Relaxed crystal structures

RbZnF3 (Pm-3m), relaxed in r2SCAN:
{"group": "Pm-3m", "cell": {"a": 4.107}, "sites": [["Rb", "1a", 0, 0, 0], ["Zn", "1b", 0.5, 0.5, 0.5], ["F", "3c", 0, 0.5, 0.5]]}

Li2Zn3F8 (C2/m), relaxed in r2SCAN:
{"group": "C2/m", "cell": {"a": 9.987, "b": 6.113, "c": 5.222, "beta": 111.75}, "sites": [["Li", "4i", 0.3223, 0, 0.8621], ["Zn", "2a", 0, 0, 0], ["Zn", "4h", 0, 0.2634, 0.5], ["F", "4i", 0.1169, 0, 0.741], ["F", "4i", 0.3823, 0, 0.2518], ["F", "8j", 0.1106, 0.2415, 0.2512]]}

Li2Zn3F8 (P4332), relaxed in r2SCAN:
{"group": "P4_332", "cell": {"a": 8.394}, "sites": [["Li", "8c", -0.014, -0.014, -0.014], ["Zn", "12d", 0.125, 0.3508, 0.8992], ["F", "8c", 0.396, 0.396, 0.396], ["F", "24e", 0.1305, 0.1356, 0.387]]}
